Relaxed structures from a DFT study of AlH2(iPr-amd) adsorbed on Cu(111)

They can include metastable forms and reference structures, such as a clean host or a free molecule. Learned potentials proposed many of the starting structures, and made any amorphous part.

A slab (AlC8Cu100H19N2), relaxed in rev-vdW-DF2 with the first 50 atoms held:
130
Lattice="12.7551 0 0 -6.3776 11.0463 0 0 0 25" pbc="T T F"
Cu 1.275 0.736 6
Cu 3.826 0.736 6
Cu 6.378 0.736 6
Cu 8.929 0.736 6
Cu 11.48 0.736 6
Cu 0 2.946 6
Cu 2.551 2.946 6
Cu 5.102 2.946 6
Cu 7.653 2.946 6
Cu 10.204 2.946 6
Cu -1.276 5.155 6
Cu 1.275 5.155 6
Cu 3.826 5.155 6
Cu 6.378 5.155 6
Cu 8.929 5.155 6
Cu -2.551 7.364 6
Cu 0 7.364 6
Cu 2.551 7.364 6
Cu 5.102 7.364 6
Cu 7.653 7.364 6
Cu -3.827 9.573 6
Cu -1.276 9.573 6
Cu 1.275 9.573 6
Cu 3.826 9.573 6
Cu 6.378 9.573 6
Cu 0 0 8.083
Cu 2.551 0 8.083
Cu 5.102 0 8.083
Cu 7.653 0 8.083
Cu 10.204 0 8.083
Cu -1.276 2.209 8.083
Cu 1.276 2.209 8.083
Cu 3.826 2.209 8.083
Cu 6.378 2.209 8.083
Cu 8.929 2.209 8.083
Cu -2.551 4.418 8.083
Cu 0 4.418 8.083
Cu 2.551 4.418 8.083
Cu 5.102 4.418 8.083
Cu 7.653 4.418 8.083
Cu -3.827 6.628 8.083
Cu -1.276 6.628 8.083
Cu 1.275 6.628 8.083
Cu 3.826 6.628 8.083
Cu 6.378 6.628 8.083
Cu -5.102 8.837 8.083
Cu -2.551 8.837 8.083
Cu 0 8.837 8.083
Cu 2.551 8.837 8.083
Cu 5.102 8.837 8.083
Cu 5.101 1.479 10.134
Cu 7.649 1.478 10.15
Cu -1.287 3.687 10.149
Cu 3.824 3.685 10.146
Cu 6.375 3.686 10.149
Cu -2.56 5.892 10.15
Cu 5.098 5.894 10.149
Cu 7.648 5.892 10.149
Cu 6.378 8.105 10.147
Cu -0.007 10.316 10.149
Cu 5.096 10.32 10.147
Cu 0 1.474 10.165
Cu 2.53 1.475 10.159
Cu 10.195 1.48 10.15
Cu 1.268 3.682 10.157
Cu 8.921 3.684 10.15
Cu -0.006 5.896 10.153
Cu 2.548 5.897 10.151
Cu -3.833 8.106 10.153
Cu -1.286 8.105 10.158
Cu 1.27 8.105 10.152
Cu 3.822 8.106 10.151
Cu -5.098 10.324 10.192
Cu -2.567 10.301 10.157
Cu 2.543 10.315 10.152
Cu 6.371 0.747 12.207
Cu 8.909 0.746 12.223
Cu 11.44 0.744 12.209
Cu 3.834 0.753 12.175
Cu -0.027 2.986 12.212
Cu 2.558 2.991 12.207
Cu 5.096 2.957 12.206
Cu 7.638 2.951 12.22
Cu 10.184 2.954 12.218
Cu -1.287 5.163 12.219
Cu 1.268 5.175 12.218
Cu 3.821 5.171 12.217
Cu 6.363 5.156 12.219
Cu 8.913 5.153 12.216
Cu -2.543 7.342 12.213
Cu 7.624 7.345 12.206
Cu -0.002 7.37 12.222
Cu 2.542 7.374 12.218
Cu 5.084 7.366 12.217
Cu -1.254 9.579 12.214
Cu 1.27 9.582 12.221
Cu 3.804 9.579 12.219
Cu 6.327 9.566 12.191
Cu 1.243 0.797 12.283
Cu -3.813 9.53 12.251
H -3.843 9.134 13.8
H 1.058 1.039 13.865
Al -4.131 10.836 14.291
H 5.115 1.125 14.607
H 5.568 9.716 15.092
N 3.539 0.31 15.592
H 7.228 7.815 15.582
C 4.849 0.95 15.67
H -0.44 10.116 15.71
H 4.033 2.955 15.85
H 6.928 0.501 16.076
N -4.758 10.396 16.056
C 5.942 0.038 16.233
H 11.78 0.016 16.246
H 5.773 2.836 16.206
C 5.606 9.985 16.161
C 4.802 2.332 16.328
C 7.25 8.127 16.639
C -3.61 10.856 16.573
H 4.805 9.431 16.672
C 6.972 9.632 16.75
H -4.516 7.872 17.048
H 6.488 7.549 17.183
H -0.553 10.899 17.312
H 4.583 2.277 17.405
H 6.974 9.912 17.821
C -3.263 10.782 18.028
H 3.913 0.435 18.288
H -2.926 9.763 18.278
H -4.146 11 18.645

A slab (AlC8Cu100H19N2), relaxed in rev-vdW-DF2 with the first 50 atoms held:
130
Lattice="12.7551 0 0 -6.3776 11.0463 0 0 0 25" pbc="T T F"
Cu 1.275 0.736 6
Cu 3.826 0.736 6
Cu 6.378 0.736 6
Cu 8.929 0.736 6
Cu 11.48 0.736 6
Cu 0 2.946 6
Cu 2.551 2.946 6
Cu 5.102 2.946 6
Cu 7.653 2.946 6
Cu 10.204 2.946 6
Cu -1.276 5.155 6
Cu 1.275 5.155 6
Cu 3.826 5.155 6
Cu 6.378 5.155 6
Cu 8.929 5.155 6
Cu -2.551 7.364 6
Cu 0 7.364 6
Cu 2.551 7.364 6
Cu 5.102 7.364 6
Cu 7.653 7.364 6
Cu -3.827 9.573 6
Cu -1.276 9.573 6
Cu 1.275 9.573 6
Cu 3.826 9.573 6
Cu 6.378 9.573 6
Cu 0 0 8.083
Cu 2.551 0 8.083
Cu 5.102 0 8.083
Cu 7.653 0 8.083
Cu 10.204 0 8.083
Cu -1.276 2.209 8.083
Cu 1.276 2.209 8.083
Cu 3.826 2.209 8.083
Cu 6.378 2.209 8.083
Cu 8.929 2.209 8.083
Cu -2.551 4.418 8.083
Cu 0 4.418 8.083
Cu 2.551 4.418 8.083
Cu 5.102 4.418 8.083
Cu 7.653 4.418 8.083
Cu -3.827 6.628 8.083
Cu -1.276 6.628 8.083
Cu 1.275 6.628 8.083
Cu 3.826 6.628 8.083
Cu 6.378 6.628 8.083
Cu -5.102 8.837 8.083
Cu -2.551 8.837 8.083
Cu 0 8.837 8.083
Cu 2.551 8.837 8.083
Cu 5.102 8.837 8.083
Cu -0.008 1.475 10.148
Cu 10.201 1.476 10.148
Cu -1.283 3.686 10.145
Cu 8.923 3.684 10.146
Cu -3.837 8.106 10.135
Cu 3.817 8.107 10.147
Cu -2.553 10.313 10.143
Cu -0.028 10.317 10.132
Cu 2.545 10.319 10.129
Cu 5.096 10.317 10.147
Cu 2.54 1.476 10.151
Cu 5.097 1.475 10.16
Cu 7.644 1.472 10.155
Cu 1.265 3.684 10.15
Cu 3.82 3.687 10.155
Cu 6.372 3.687 10.153
Cu -2.556 5.909 10.167
Cu -0.006 5.907 10.18
Cu 2.54 5.896 10.158
Cu 5.093 5.896 10.154
Cu 7.647 5.896 10.152
Cu -1.263 8.095 10.175
Cu 1.255 8.094 10.164
Cu 6.367 8.108 10.153
Cu -5.097 10.307 10.165
Cu 1.26 9.632 12.15
Cu 1.256 0.746 12.22
Cu 11.464 0.744 12.218
Cu 3.807 0.773 12.206
Cu 6.364 0.753 12.24
Cu 8.923 0.758 12.209
Cu -0.019 2.944 12.213
Cu 2.54 2.949 12.22
Cu 10.187 2.95 12.213
Cu 5.094 2.959 12.221
Cu 7.639 2.954 12.214
Cu -1.308 5.138 12.208
Cu 1.284 5.126 12.217
Cu 3.82 5.162 12.224
Cu 6.362 5.16 12.218
Cu 8.906 5.157 12.213
Cu -2.595 7.365 12.235
Cu 2.564 7.378 12.212
Cu 5.088 7.373 12.221
Cu 7.613 7.365 12.206
Cu -3.856 9.592 12.245
Cu 3.809 9.587 12.202
Cu 6.356 9.584 12.219
Cu 0.016 7.301 12.334
Cu -1.269 9.615 12.273
H -2.573 8.871 13.123
H 0.03 7.11 13.977
Al 0.227 8.843 14.231
H 3.369 9.201 14.595
H -2.715 10.809 15.021
H 9.311 0.519 15.225
H -3.018 8.229 15.277
N 1.572 9.255 15.536
C 3.018 9.429 15.624
H 4.531 10.973 15.732
N -0.595 9.307 15.907
C 3.449 10.871 15.907
C -2.496 10.857 16.099
H 4.561 0.661 16.266
H 3.382 7.383 16.258
C -2.802 8.354 16.349
H 4.781 8.471 16.443
C 0.62 9.542 16.434
C 3.687 8.401 16.54
H 2.938 0.008 16.631
C -1.868 9.543 16.577
H -2.35 7.422 16.718
H 9.622 0.136 16.942
H -3.759 8.51 16.868
H 3.431 8.558 17.599
H -1.682 9.626 17.663
C 0.834 10.058 17.824
H 6.876 0.058 17.892
H 1.885 10.008 18.115
H 0.24 9.474 18.542

A slab (AlC8Cu100H19N2), relaxed in rev-vdW-DF2 with the first 50 atoms held:
130
Lattice="12.7551 0 0 -6.3776 11.0463 0 0 0 25" pbc="T T F"
Cu 1.275 0.736 6
Cu 3.826 0.736 6
Cu 6.378 0.736 6
Cu 8.929 0.736 6
Cu 11.48 0.736 6
Cu 0 2.946 6
Cu 2.551 2.946 6
Cu 5.102 2.946 6
Cu 7.653 2.946 6
Cu 10.204 2.946 6
Cu -1.276 5.155 6
Cu 1.275 5.155 6
Cu 3.826 5.155 6
Cu 6.378 5.155 6
Cu 8.929 5.155 6
Cu -2.551 7.364 6
Cu 0 7.364 6
Cu 2.551 7.364 6
Cu 5.102 7.364 6
Cu 7.653 7.364 6
Cu -3.827 9.573 6
Cu -1.276 9.573 6
Cu 1.275 9.573 6
Cu 3.826 9.573 6
Cu 6.378 9.573 6
Cu 0 0 8.083
Cu 2.551 0 8.083
Cu 5.102 0 8.083
Cu 7.653 0 8.083
Cu 10.204 0 8.083
Cu -1.276 2.209 8.083
Cu 1.276 2.209 8.083
Cu 3.826 2.209 8.083
Cu 6.378 2.209 8.083
Cu 8.929 2.209 8.083
Cu -2.551 4.418 8.083
Cu 0 4.418 8.083
Cu 2.551 4.418 8.083
Cu 5.102 4.418 8.083
Cu 7.653 4.418 8.083
Cu -3.827 6.628 8.083
Cu -1.276 6.628 8.083
Cu 1.275 6.628 8.083
Cu 3.826 6.628 8.083
Cu 6.378 6.628 8.083
Cu -5.102 8.837 8.083
Cu -2.551 8.837 8.083
Cu 0 8.837 8.083
Cu 2.551 8.837 8.083
Cu 5.102 8.837 8.083
Cu -0.003 1.476 10.143
Cu -1.281 3.684 10.147
Cu 1.271 3.685 10.147
Cu 3.818 3.685 10.147
Cu 6.368 3.685 10.149
Cu 5.094 5.899 10.138
Cu 6.384 8.111 10.123
Cu 2.552 10.307 10.128
Cu 2.545 1.476 10.151
Cu 5.093 1.477 10.15
Cu 7.649 1.47 10.158
Cu 10.194 1.469 10.158
Cu 8.922 3.686 10.153
Cu -2.558 5.896 10.154
Cu -0.006 5.895 10.151
Cu 2.541 5.911 10.176
Cu 7.645 5.897 10.153
Cu -3.828 8.11 10.152
Cu -1.281 8.108 10.151
Cu 1.281 8.103 10.195
Cu 3.789 8.104 10.162
Cu -5.112 10.313 10.158
Cu -2.56 10.318 10.151
Cu -0.001 10.315 10.156
Cu 5.091 10.309 10.155
Cu 1.266 0.745 12.216
Cu 3.808 0.746 12.222
Cu 6.338 0.765 12.219
Cu 8.915 0.759 12.242
Cu 11.492 0.764 12.201
Cu -0.016 2.949 12.213
Cu 2.537 2.95 12.215
Cu 5.088 2.954 12.22
Cu 7.64 2.957 12.216
Cu 10.188 2.956 12.211
Cu 1.235 5.129 12.207
Cu 3.832 5.144 12.2
Cu -1.301 5.156 12.216
Cu 6.367 5.165 12.206
Cu 8.914 5.162 12.218
Cu -2.57 7.372 12.219
Cu -0.043 7.369 12.212
Cu 5.126 7.396 12.153
Cu 7.653 7.375 12.212
Cu -3.84 9.583 12.22
Cu -1.293 9.585 12.214
Cu 1.244 9.614 12.238
Cu 6.371 9.581 12.242
Cu 2.492 7.314 12.341
Cu 3.839 9.592 12.261
H 2.561 10.328 13.145
H 2.339 7.243 13.989
Al 3.932 7.947 14.231
H 5.804 5.387 14.557
H 10.659 0.412 14.971
H 7.669 6.907 15.197
H 1.873 10.524 15.307
N 4.988 6.981 15.511
C 5.839 5.799 15.589
H 7.921 5.213 15.673
C 7.312 6.109 15.868
N 3.977 8.894 15.905
C 10.837 0.257 16.048
H 11.91 0.058 16.185
H 4.223 4.491 16.223
H 5.85 3.787 16.397
C 4.799 7.957 16.41
C 2.113 10.404 16.374
C 5.264 4.712 16.502
H 10.584 1.191 16.573
C 3.607 10.14 16.566
H 1.512 9.571 16.769
H 8.193 0.282 16.891
H 7.494 6.42 16.907
H 5.282 5.008 17.562
H 3.796 10.031 17.649
C 5.41 8.034 17.776
H 6.231 8.768 17.778
H 5.809 7.066 18.09
H 4.666 8.367 18.512

A slab (AlC8Cu100H19N2), relaxed in rev-vdW-DF2 with the first 50 atoms held:
130
Lattice="12.7551 0 0 -6.3776 11.0463 0 0 0 25" pbc="T T F"
Cu 1.275 0.736 6
Cu 3.826 0.736 6
Cu 6.378 0.736 6
Cu 8.929 0.736 6
Cu 11.48 0.736 6
Cu 0 2.946 6
Cu 2.551 2.946 6
Cu 5.102 2.946 6
Cu 7.653 2.946 6
Cu 10.204 2.946 6
Cu -1.276 5.155 6
Cu 1.275 5.155 6
Cu 3.826 5.155 6
Cu 6.378 5.155 6
Cu 8.929 5.155 6
Cu -2.551 7.364 6
Cu 0 7.364 6
Cu 2.551 7.364 6
Cu 5.102 7.364 6
Cu 7.653 7.364 6
Cu -3.827 9.573 6
Cu -1.276 9.573 6
Cu 1.275 9.573 6
Cu 3.826 9.573 6
Cu 6.378 9.573 6
Cu 0 0 8.083
Cu 2.551 0 8.083
Cu 5.102 0 8.083
Cu 7.653 0 8.083
Cu 10.204 0 8.083
Cu -1.276 2.209 8.083
Cu 1.276 2.209 8.083
Cu 3.826 2.209 8.083
Cu 6.378 2.209 8.083
Cu 8.929 2.209 8.083
Cu -2.551 4.418 8.083
Cu 0 4.418 8.083
Cu 2.551 4.418 8.083
Cu 5.102 4.418 8.083
Cu 7.653 4.418 8.083
Cu -3.827 6.628 8.083
Cu -1.276 6.628 8.083
Cu 1.275 6.628 8.083
Cu 3.826 6.628 8.083
Cu 6.378 6.628 8.083
Cu -5.102 8.837 8.083
Cu -2.551 8.837 8.083
Cu 0 8.837 8.083
Cu 2.551 8.837 8.083
Cu 5.102 8.837 8.083
Cu 2.55 1.468 10.134
Cu 5.094 1.467 10.125
Cu 7.643 1.477 10.149
Cu 1.274 3.685 10.15
Cu 3.816 3.711 10.147
Cu 7.65 5.893 10.137
Cu -1.285 8.106 10.15
Cu 6.371 8.103 10.137
Cu -5.106 10.309 10.148
Cu 5.094 10.314 10.149
Cu -0.004 1.476 10.151
Cu 10.197 1.477 10.154
Cu -1.284 3.688 10.154
Cu 6.37 3.702 10.163
Cu 8.921 3.685 10.151
Cu -2.557 5.898 10.151
Cu -0.007 5.897 10.152
Cu 2.557 5.89 10.184
Cu 5.077 5.886 10.18
Cu -3.847 8.095 10.17
Cu 1.269 8.104 10.15
Cu 3.835 8.096 10.171
Cu -2.555 10.317 10.156
Cu -0.006 10.308 10.151
Cu 2.542 10.313 10.152
Cu 1.26 0.737 12.207
Cu 3.816 0.744 12.242
Cu 6.367 0.734 12.208
Cu 8.914 0.746 12.219
Cu 11.464 0.749 12.217
Cu -0.016 2.947 12.21
Cu 2.528 2.91 12.195
Cu 5.089 2.918 12.161
Cu 10.192 2.948 12.225
Cu 7.641 2.951 12.211
Cu -1.292 5.161 12.222
Cu 1.229 5.153 12.212
Cu 8.938 5.15 12.209
Cu -2.563 7.372 12.216
Cu -0.017 7.375 12.216
Cu 2.526 7.4 12.218
Cu -3.836 9.584 12.211
Cu -1.29 9.583 12.219
Cu 1.26 9.587 12.223
Cu 3.813 9.595 12.218
Cu 6.366 9.606 12.201
Cu 3.777 5.192 12.34
Cu 6.386 5.155 12.251
Cu 5.098 7.404 12.256
Cu 7.651 7.377 12.255
H 6.383 6.645 13.159
H 3.749 5.348 13.994
Al 3.839 3.606 14.211
H 6.979 3.224 14.62
H 0.538 3.651 14.85
H 1.208 1.16 14.937
H 6.58 0.835 15.226
N 5.159 3.112 15.513
C 6.606 2.971 15.636
H 8.158 1.466 15.742
N 2.986 3.046 15.839
C 7.073 1.54 15.913
C 0.641 3.682 15.948
C 1.31 1.246 16.032
H 0.912 4.708 16.236
H 6.899 5.017 16.31
H 2.073 0.522 16.356
C 1.696 2.68 16.41
C 4.19 2.752 16.365
H -0.341 3.44 16.381
H 0.348 0.966 16.487
H 8.316 3.96 16.53
C 7.218 4.002 16.588
H 6.874 1.221 16.947
H 1.768 2.744 17.513
H 4.382 0.998 17.569
H 6.927 3.823 17.634
C 4.383 2.092 17.695
H 5.337 2.381 18.147
H 3.567 2.351 18.382
